Relaxed structures: R-3m Ti5Al2C3(0001) on P63/mmc Ti2AlC(0001)

1 cell of Ti5Al2C3(0001) on 1 of Ti2AlC(0001), with [11-20] along [11-20]; the film is strained by −0.3% and −0.3% in the plane and +0.2% along its normal. The learned potential PET-MAD placed the film on the substrate, for up to three pairs of terminations. DFT then relaxed up to 6 Å on each side of the interface, with the rest of the substrate held and the rest of the film rigid, and the same atoms of each slab alone.

The interface (4 Al, 5 C and 9 Ti atoms), relaxed in r2SCAN+rVV10:
18
Lattice="3.052 0 0 -1.526 2.6431 0 0 0 40.96" pbc="T T F"
Al 0.006 1.76 6.61
Ti 1.527 0.881 8.843
C -1.525 2.642 10.006
Ti 0.001 1.762 11.152
Al 1.526 0.881 13.401
Ti 0.03 1.773 15.684
C 0.033 0.012 16.817
Ti 1.558 0.896 17.993
Ti 0.064 1.799 20.558
C 0.066 0.038 21.655
Ti 1.595 0.92 22.94
C 0.069 1.803 24.237
Ti 0.071 0.04 25.316
Al 1.597 0.921 27.605
Ti 0.072 0.041 29.856
C 0.073 1.803 31.001
Ti 1.598 0.922 32.164
Al 0.076 0.044 34.397

The strained slab of R-3m Ti5Al2C3(0001) alone (2 Al, 3 C and 5 Ti atoms), relaxed in r2SCAN+rVV10:
10
Lattice="3.052 0 0 -1.526 2.6431 0 0 0 26.88" pbc="T T F"
Ti 0.137 1.84 6.551
C 0.14 0.077 7.579
Ti 1.666 0.957 8.905
C 0.138 1.839 10.188
Ti 0.139 0.077 11.266
Al 1.665 0.958 13.555
Ti 0.14 0.077 15.806
C 0.141 1.839 16.951
Ti 1.666 0.958 18.114
Al 0.144 0.08 20.347

The interface (4 Al, 5 C and 9 Ti atoms), relaxed in r2SCAN+rVV10:
18
Lattice="3.052 0 0 -1.526 2.6431 0 0 0 40.96" pbc="T T F"
Al 0.006 1.76 6.757
Ti 1.527 0.881 8.99
C -1.525 2.642 10.153
Ti 0.001 1.762 11.3
Al 1.526 0.881 13.548
Ti 0.001 1.759 15.8
C 1.527 2.639 16.944
Ti 1.527 0.877 18.089
Al -0.003 1.761 20.344
Ti 1.521 0.879 22.613
C 1.521 2.641 23.69
Ti -0.005 1.761 24.98
C 1.522 0.88 26.271
Ti 1.522 2.642 27.353
Al -0.004 1.761 29.642
Ti 1.522 2.64 31.902
C 1.521 0.877 33.049
Ti -0.006 1.757 34.203

The strained slab of R-3m Ti5Al2C3(0001) alone (2 Al, 3 C and 5 Ti atoms), relaxed in r2SCAN+rVV10:
10
Lattice="3.052 0 0 -1.526 2.6431 0 0 0 26.88" pbc="T T F"
Al 0 1.76 6.516
Ti 1.523 0.881 8.759
C 1.523 2.642 9.854
Ti -0.004 1.762 11.136
C 1.522 0.88 12.432
Ti 1.522 2.642 13.513
Al -0.004 1.761 15.803
Ti 1.522 2.64 18.063
C 1.521 0.877 19.209
Ti -0.006 1.757 20.363

The interface (4 Al, 5 C and 9 Ti atoms), relaxed in r2SCAN+rVV10:
18
Lattice="3.052 0 0 -1.526 2.6431 0 0 0 40.96" pbc="T T F"
Al 0.006 1.76 6.778
Ti 1.527 0.881 9.011
C -1.525 2.642 10.174
Ti 0.001 1.762 11.32
Al 1.526 0.881 13.569
Ti 0.003 1.757 15.831
C 1.528 2.638 16.974
Ti 1.528 0.876 18.117
Al 0.005 1.752 20.384
Ti 1.524 0.874 22.654
C 1.523 2.636 23.796
Ti -0.002 1.754 24.942
Al 1.519 0.876 27.213
Ti -0.007 1.756 29.503
C 1.519 2.638 30.581
Ti 1.517 0.875 31.863
C -0.007 1.756 33.182
Ti 1.517 2.637 34.236

The strained slab of R-3m Ti5Al2C3(0001) alone (2 Al, 3 C and 5 Ti atoms), relaxed in r2SCAN+rVV10:
10
Lattice="3.052 0 0 -1.526 2.6431 0 0 0 26.88" pbc="T T F"
Al 0.003 1.748 6.534
Ti 1.524 0.87 8.754
C 1.524 2.632 9.916
Ti -0.001 1.751 11.052
Al 1.522 0.871 13.325
Ti -0.004 1.752 15.614
C 1.522 2.634 16.693
Ti 1.52 0.871 17.975
C -0.004 1.752 19.294
Ti 1.52 2.633 20.348
